Relaxed structures from a DFT study of CH2CHCH adsorbed on Rh(211)

They can include metastable forms and reference structures, such as a clean host or a free molecule. Learned potentials proposed many of the starting structures, and made any amorphous part.

A slab (C3H4Rh72), relaxed in rev-vdW-DF2 with the first 36 atoms held:
79
Lattice="10.4379 0 0 -2.0876 10.227 0 0 0 25" pbc="T T F"
Rh 9.394 0.852 6
Rh 7.307 2.557 6
Rh 5.219 4.261 6
Rh 3.131 5.966 6
Rh 1.044 7.67 6
Rh -1.044 9.375 6
Rh 3.479 0 6.778
Rh 1.392 1.704 6.778
Rh -0.696 3.409 6.778
Rh 7.654 5.114 6.778
Rh 5.567 6.818 6.778
Rh 3.479 8.523 6.778
Rh 5.915 0.852 7.556
Rh 3.827 2.557 7.556
Rh 1.74 4.261 7.556
Rh -0.348 5.966 7.556
Rh 8.002 7.67 7.556
Rh 5.915 9.375 7.556
Rh 0 0 8.334
Rh 8.35 1.704 8.334
Rh 6.263 3.409 8.334
Rh 4.175 5.114 8.334
Rh 2.088 6.818 8.334
Rh 0 8.523 8.334
Rh 2.436 0.852 9.112
Rh 0.348 2.557 9.112
Rh 8.698 4.261 9.112
Rh 6.611 5.966 9.112
Rh 4.523 7.67 9.112
Rh 2.436 9.375 9.112
Rh 6.959 0 9.89
Rh 4.871 1.704 9.89
Rh 2.783 3.409 9.89
Rh 0.696 5.114 9.89
Rh -1.392 6.818 9.89
Rh 6.959 8.523 9.89
Rh 7.298 2.546 10.644
Rh 1.033 7.659 10.65
Rh 9.38 0.836 10.657
Rh 5.198 4.249 10.664
Rh 3.124 5.947 10.655
Rh -1.06 9.359 10.652
Rh 1.368 1.68 11.402
Rh 9.727 3.388 11.4
Rh 7.634 5.091 11.394
Rh 5.533 6.775 11.417
Rh 3.462 8.499 11.392
Rh 1.37 10.21 11.397
Rh 5.917 0.858 12.171
Rh 3.826 2.554 12.178
Rh 1.749 4.258 12.181
Rh -0.34 5.964 12.184
Rh 8 7.667 12.177
Rh 5.91 9.368 12.176
Rh 8.331 1.708 13.032
Rh 6.263 3.413 13.013
Rh 2.085 6.829 12.992
Rh 0 8.518 13.034
Rh 8.349 10.224 13.027
Rh 4.188 5.138 13.248
Rh 2.421 0.838 13.701
Rh 0.306 2.53 13.701
Rh 8.688 4.253 13.701
Rh 6.639 5.97 13.706
Rh 4.521 7.704 13.707
Rh 2.425 9.372 13.689
Rh 4.847 1.639 14.408
Rh 0.67 5.069 14.432
Rh 9.016 6.79 14.415
Rh 6.937 8.499 14.417
Rh 4.835 10.197 14.417
Rh 2.728 3.311 14.471
C 4.035 4.758 15.227
H 2.136 6.899 15.589
H 4.955 4.398 15.709
C 1.83 5.906 15.96
C 2.887 4.923 16.065
H 1.158 5.962 16.828
H 2.913 4.352 17.006

A slab (C3H4Rh72), relaxed in rev-vdW-DF2 with the first 36 atoms held:
79
Lattice="10.4379 0 0 -2.0876 10.227 0 0 0 25" pbc="T T F"
Rh 9.394 0.852 6
Rh 7.307 2.557 6
Rh 5.219 4.261 6
Rh 3.131 5.966 6
Rh 1.044 7.67 6
Rh -1.044 9.375 6
Rh 3.479 0 6.778
Rh 1.392 1.704 6.778
Rh -0.696 3.409 6.778
Rh 7.654 5.114 6.778
Rh 5.567 6.818 6.778
Rh 3.479 8.523 6.778
Rh 5.915 0.852 7.556
Rh 3.827 2.557 7.556
Rh 1.74 4.261 7.556
Rh -0.348 5.966 7.556
Rh 8.002 7.67 7.556
Rh 5.915 9.375 7.556
Rh 0 0 8.334
Rh 8.35 1.704 8.334
Rh 6.263 3.409 8.334
Rh 4.175 5.114 8.334
Rh 2.088 6.818 8.334
Rh 0 8.523 8.334
Rh 2.436 0.852 9.112
Rh 0.348 2.557 9.112
Rh 8.698 4.261 9.112
Rh 6.611 5.966 9.112
Rh 4.523 7.67 9.112
Rh 2.436 9.375 9.112
Rh 6.959 0 9.89
Rh 4.871 1.704 9.89
Rh 2.783 3.409 9.89
Rh 0.696 5.114 9.89
Rh -1.392 6.818 9.89
Rh 6.959 8.523 9.89
Rh 5.205 4.248 10.648
Rh 9.383 0.834 10.659
Rh 7.298 2.541 10.655
Rh 3.119 5.952 10.656
Rh 1.033 7.656 10.656
Rh -1.056 9.358 10.656
Rh 1.375 1.675 11.399
Rh 9.735 3.392 11.389
Rh 7.634 5.09 11.396
Rh 5.543 6.799 11.398
Rh 3.464 8.502 11.395
Rh 1.378 10.204 11.4
Rh 5.921 0.855 12.193
Rh 3.83 2.556 12.178
Rh 1.745 4.254 12.18
Rh -0.346 5.964 12.176
Rh 7.994 7.673 12.181
Rh 5.896 9.387 12.216
Rh 8.362 1.713 13.013
Rh 6.258 3.406 13.011
Rh 4.172 5.098 13.033
Rh 2.088 6.816 13.047
Rh -0.002 8.518 13.043
Rh 8.342 10.224 13.038
Rh 2.424 0.837 13.7
Rh 0.344 2.546 13.695
Rh 8.697 4.25 13.689
Rh 6.607 5.945 13.693
Rh 4.521 7.631 13.682
Rh 2.406 9.357 13.679
Rh 2.757 3.356 14.419
Rh 0.664 5.065 14.414
Rh 9.015 6.769 14.412
Rh 6.936 8.447 14.415
Rh 4.838 1.678 14.479
Rh 4.888 10.165 14.535
C 6.295 1.59 15.829
H 6.845 2.534 15.949
H 3.009 9.318 16.274
C 4.084 9.429 16.442
C 6.726 0.497 16.624
H 4.57 8.573 16.916
H 7.617 0.62 17.252

A slab (C3H4Rh72), relaxed in rev-vdW-DF2 with the first 36 atoms held:
79
Lattice="10.4379 0 0 -2.0876 10.227 0 0 0 25" pbc="T T F"
Rh 9.394 0.852 6
Rh 7.307 2.557 6
Rh 5.219 4.261 6
Rh 3.131 5.966 6
Rh 1.044 7.67 6
Rh -1.044 9.375 6
Rh 3.479 0 6.778
Rh 1.392 1.704 6.778
Rh -0.696 3.409 6.778
Rh 7.654 5.114 6.778
Rh 5.567 6.818 6.778
Rh 3.479 8.523 6.778
Rh 5.915 0.852 7.556
Rh 3.827 2.557 7.556
Rh 1.74 4.261 7.556
Rh -0.348 5.966 7.556
Rh 8.002 7.67 7.556
Rh 5.915 9.375 7.556
Rh 0 0 8.334
Rh 8.35 1.704 8.334
Rh 6.263 3.409 8.334
Rh 4.175 5.114 8.334
Rh 2.088 6.818 8.334
Rh 0 8.523 8.334
Rh 2.436 0.852 9.112
Rh 0.348 2.557 9.112
Rh 8.698 4.261 9.112
Rh 6.611 5.966 9.112
Rh 4.523 7.67 9.112
Rh 2.436 9.375 9.112
Rh 6.959 0 9.89
Rh 4.871 1.704 9.89
Rh 2.783 3.409 9.89
Rh 0.696 5.114 9.89
Rh -1.392 6.818 9.89
Rh 6.959 8.523 9.89
Rh 9.387 0.841 10.648
Rh 7.298 2.541 10.649
Rh 5.213 4.242 10.647
Rh 1.028 7.661 10.646
Rh 3.119 5.951 10.66
Rh -1.056 9.363 10.653
Rh 1.371 1.682 11.401
Rh 9.723 3.381 11.399
Rh 7.641 5.089 11.394
Rh 5.542 6.786 11.397
Rh 3.456 8.495 11.396
Rh 1.372 10.207 11.396
Rh 5.912 0.858 12.178
Rh 3.822 2.572 12.183
Rh 1.726 4.249 12.177
Rh -0.328 5.958 12.18
Rh 8.008 7.668 12.175
Rh 5.9 9.348 12.193
Rh 8.349 1.699 13.024
Rh 6.257 3.418 13.029
Rh 0.014 8.509 13.028
Rh -2.085 10.225 13.033
Rh 4.183 5.109 13.127
Rh 2.088 6.828 13.128
Rh 2.422 0.838 13.69
Rh 0.32 2.524 13.705
Rh 8.686 4.238 13.686
Rh 6.653 5.954 13.699
Rh 2.419 9.409 13.7
Rh 4.571 7.719 13.777
Rh 6.939 0.007 14.418
Rh 4.844 1.661 14.413
Rh 9.023 6.768 14.41
Rh 6.982 8.497 14.422
Rh 2.752 3.303 14.492
Rh 0.598 5.065 14.46
C 3.272 6.152 14.636
H 3.879 6.964 15.281
C 2.648 5.235 15.613
H 1.742 5.613 16.163
C 3.402 4.197 16.271
H 4.495 4.263 16.262
H 2.962 3.729 17.157

A slab (C3H4Rh72), relaxed in rev-vdW-DF2 with the first 36 atoms held:
79
Lattice="10.4379 0 0 -2.0876 10.227 0 0 0 25" pbc="T T F"
Rh 9.394 0.852 6
Rh 7.307 2.557 6
Rh 5.219 4.261 6
Rh 3.131 5.966 6
Rh 1.044 7.67 6
Rh -1.044 9.375 6
Rh 3.479 0 6.778
Rh 1.392 1.704 6.778
Rh -0.696 3.409 6.778
Rh 7.654 5.114 6.778
Rh 5.567 6.818 6.778
Rh 3.479 8.523 6.778
Rh 5.915 0.852 7.556
Rh 3.827 2.557 7.556
Rh 1.74 4.261 7.556
Rh -0.348 5.966 7.556
Rh 8.002 7.67 7.556
Rh 5.915 9.375 7.556
Rh 0 0 8.334
Rh 8.35 1.704 8.334
Rh 6.263 3.409 8.334
Rh 4.175 5.114 8.334
Rh 2.088 6.818 8.334
Rh 0 8.523 8.334
Rh 2.436 0.852 9.112
Rh 0.348 2.557 9.112
Rh 8.698 4.261 9.112
Rh 6.611 5.966 9.112
Rh 4.523 7.67 9.112
Rh 2.436 9.375 9.112
Rh 6.959 0 9.89
Rh 4.871 1.704 9.89
Rh 2.783 3.409 9.89
Rh 0.696 5.114 9.89
Rh -1.392 6.818 9.89
Rh 6.959 8.523 9.89
Rh 9.381 0.838 10.655
Rh 7.295 2.543 10.654
Rh 5.208 4.249 10.657
Rh 3.114 5.95 10.658
Rh 1.031 7.657 10.653
Rh -1.057 9.362 10.657
Rh 1.377 1.682 11.403
Rh 9.728 3.385 11.395
Rh 7.636 5.089 11.4
Rh 5.548 6.801 11.394
Rh 3.457 8.502 11.394
Rh 1.369 10.211 11.404
Rh 5.911 0.852 12.171
Rh 3.833 2.558 12.189
Rh 1.753 4.246 12.214
Rh -0.344 5.961 12.181
Rh 7.999 7.674 12.177
Rh 5.904 9.379 12.179
Rh 10.431 0.005 13.043
Rh 8.332 1.704 13.03
Rh 6.257 3.402 13.037
Rh 4.178 5.122 13.012
Rh 2.087 6.824 13.041
Rh -0.003 8.519 13.033
Rh 2.407 0.829 13.693
Rh 0.311 2.553 13.694
Rh 8.688 4.254 13.695
Rh 6.6 5.97 13.694
Rh 4.518 7.668 13.694
Rh 2.429 9.366 13.691
Rh 0.634 5.083 14.416
Rh 9.006 6.779 14.412
Rh 6.918 8.486 14.416
Rh 4.828 10.199 14.419
Rh 4.849 1.647 14.497
Rh 2.74 3.449 14.521
H 4.803 4.439 15.861
C 3.516 1.956 15.954
C 3.762 4.396 16.191
H 2.977 1.059 16.304
C 3.205 3.163 16.633
H 3.351 5.332 16.576
H 2.394 3.165 17.371

A slab (C3H4Rh72), relaxed in rev-vdW-DF2 with the first 36 atoms held:
79
Lattice="10.4379 0 0 -2.0876 10.227 0 0 0 25" pbc="T T F"
Rh 9.394 0.852 6
Rh 7.307 2.557 6
Rh 5.219 4.261 6
Rh 3.131 5.966 6
Rh 1.044 7.67 6
Rh -1.044 9.375 6
Rh 3.479 0 6.778
Rh 1.392 1.704 6.778
Rh -0.696 3.409 6.778
Rh 7.654 5.114 6.778
Rh 5.567 6.818 6.778
Rh 3.479 8.523 6.778
Rh 5.915 0.852 7.556
Rh 3.827 2.557 7.556
Rh 1.74 4.261 7.556
Rh -0.348 5.966 7.556
Rh 8.002 7.67 7.556
Rh 5.915 9.375 7.556
Rh 0 0 8.334
Rh 8.35 1.704 8.334
Rh 6.263 3.409 8.334
Rh 4.175 5.114 8.334
Rh 2.088 6.818 8.334
Rh 0 8.523 8.334
Rh 2.436 0.852 9.112
Rh 0.348 2.557 9.112
Rh 8.698 4.261 9.112
Rh 6.611 5.966 9.112
Rh 4.523 7.67 9.112
Rh 2.436 9.375 9.112
Rh 6.959 0 9.89
Rh 4.871 1.704 9.89
Rh 2.783 3.409 9.89
Rh 0.696 5.114 9.89
Rh -1.392 6.818 9.89
Rh 6.959 8.523 9.89
Rh 9.386 0.844 10.659
Rh 7.302 2.548 10.661
Rh 5.21 4.248 10.656
Rh 3.123 5.956 10.657
Rh 1.035 7.661 10.659
Rh -1.058 9.364 10.663
Rh 1.364 1.686 11.411
Rh 9.725 3.388 11.43
Rh 7.637 5.095 11.401
Rh 5.553 6.793 11.393
Rh 3.463 8.506 11.392
Rh 1.367 10.206 11.398
Rh 5.915 0.849 12.177
Rh 3.825 2.556 12.175
Rh 1.731 4.256 12.182
Rh -0.347 5.961 12.16
Rh 8.016 7.66 12.197
Rh 5.916 9.373 12.179
Rh 8.345 1.697 13.036
Rh 6.26 3.412 13.045
Rh 4.164 5.114 13.037
Rh 2.083 6.807 13.036
Rh -0.002 8.515 13.043
Rh 8.346 10.226 13.036
Rh 2.436 0.837 13.695
Rh 6.572 5.967 13.686
Rh 4.504 7.662 13.692
Rh 2.426 9.36 13.694
Rh 0.363 2.533 13.798
Rh 8.641 4.236 13.77
Rh 4.849 1.651 14.413
Rh 2.809 3.359 14.416
Rh 8.988 6.812 14.447
Rh 6.905 8.488 14.414
Rh 4.831 10.179 14.418
Rh 0.709 5.08 14.47
C 9.351 4.848 15.562
H 9.441 2.043 15.884
C -0.032 2.574 15.886
C -0.118 4.004 16.2
H 8.883 5.665 16.195
H 0.741 2.031 16.445
H 0.394 4.373 17.101
